Relaxed surfaces of VH (Fm-3m)

Miller indices refer to the conventional cell with roughly a = 3.9 Å. A slab's termination, or an adsorbate's site, needn't be the most stable one. Unless it was free, the lattice is the bulk crystal's, which may come from another functional.

A (100) slab (16 H and 16 V atoms), relaxed in r2SCAN:
32
Lattice="2.7733 0 0 0 5.5465 0 0 0 28.287" pbc="T T F"
H 1.312 4.71 6.372
H 1.36 1.306 7.287
V 2.678 5.538 7.333
V 0.877 3.173 7.42
V 1.763 1.601 9.114
H 0.343 0.209 9.216
V 1.777 4.372 9.238
H 0.405 2.957 9.265
V 0.261 0.213 11.178
H 1.683 1.575 11.151
V 0.372 2.966 11.207
H 1.689 4.348 11.22
H 0.142 0.083 13.141
V 1.529 1.474 13.158
H 0.149 2.854 13.157
V 1.543 4.249 13.166
H 1.342 1.325 15.115
V 2.732 2.707 15.111
H 1.35 4.098 15.12
V 2.727 5.481 15.102
H 2.573 5.36 17.043
V 1.116 1.198 17.072
H 2.58 2.598 17.116
V 1.224 3.954 17.074
H 1.096 1.148 19.04
H 1.159 3.89 19.004
V 2.5 5.302 19.027
V 2.509 2.529 19.15
V 1.625 4.1 20.84
V 0.644 0.915 20.927
H 2.105 2.232 20.972
H 2.054 0.094 21.893

A (311) slab (26 H and 26 V atoms), relaxed in r2SCAN with the first 20 atoms held:
52
Lattice="2.7733 0 0 0 9.1979 0 0 0 29.3416" pbc="T T F"
H 0 1.672 12.01
H 1.387 6.271 12.01
V 1.387 2.927 12.601
V 0 7.526 12.601
H 0 4.181 13.193
H 1.387 8.78 13.193
V 0 0.836 13.784
V 1.387 5.435 13.784
H 1.387 2.09 14.375
H 0 6.689 14.375
V 0 3.345 14.966
V 1.387 7.944 14.966
H 0 0 15.558
H 1.387 4.599 15.558
V 1.387 1.254 16.149
V 0 5.853 16.149
H 0 2.509 16.74
H 1.387 7.107 16.74
V 1.387 3.763 17.331
V 0 8.362 17.331
H 2.158 1.26 7.524
H 2.123 3.503 7.522
H 2.002 5.859 7.524
H 2.036 8.102 7.522
V 0.756 2.391 8.053
V 0.631 6.99 8.053
V 2.444 0.069 8.928
V 1.716 4.667 8.928
H 1.089 1.247 9.594
H 0.298 5.846 9.594
V 2.704 2.582 10.212
V 1.456 7.181 10.212
H 1.43 3.823 10.816
H 2.73 8.422 10.816
V 1.283 0.43 11.381
V 0.103 5.029 11.381
H 1.453 0.432 17.917
H 2.707 5.031 17.917
V 0.163 1.671 18.539
V 1.224 6.27 18.539
H 1.462 2.881 19.107
H 2.698 7.48 19.107
V 2.706 4.161 19.736
V 1.454 8.76 19.736
H 0.375 1.002 20.352
H 1.012 5.601 20.352
V 1.776 2.179 20.998
V 2.384 6.778 20.998
V 0.787 4.357 21.814
V 0.6 8.956 21.814
H 0.406 2.469 22.216
H 0.981 7.068 22.216

A (111) slab (7 H and 7 V atoms), relaxed in r2SCAN with the first 6 atoms held:
14
Lattice="2.7733 0 0 -1.3866 2.4017 0 0 0 29.2784" pbc="T T F"
H 0 0 11.809
V 1.387 0.801 12.941
H 0 1.601 14.073
V 0 0 15.205
H 1.387 0.801 16.337
V 0 1.601 17.47
H 0 1.601 7.374
V 0 0 8.339
H 1.387 0.801 9.43
V 0 1.601 10.649
H 0 0 18.607
V 1.387 0.801 19.749
H 0 1.601 20.89
V 0 0 22.041

A (210) slab (15 H and 15 V atoms), relaxed in r2SCAN:
30
Lattice="3.922 0 0 -1.961 4.3849 0 0 0 26.8378" pbc="T T F"
H 1.961 0.908 7.275
H 0 2.866 7.281
V 0 1.039 7.682
V 1.961 2.513 8.182
V 0 4.042 8.719
H 1.961 4.129 9.044
H 1.961 1.266 9.947
V 0 1.389 9.966
V 1.961 2.989 10.704
H 0 2.912 10.941
H 0 0.226 11.643
V 1.961 0.225 11.593
H 1.961 1.833 12.581
V 0 1.883 12.558
H 0 3.508 13.419
V 1.961 3.508 13.419
V 1.961 0.748 14.279
H 0 0.798 14.257
V 0 2.406 15.244
H 1.961 2.405 15.195
H 0 4.104 15.896
V 1.961 4.027 16.133
V 1.961 1.242 16.872
H 0 1.365 16.891
H 1.961 2.887 17.794
V 0 2.974 18.119
V 0 0.118 18.655
V 1.961 1.592 19.156
H 0 1.723 19.562
H 0 4.15 19.557
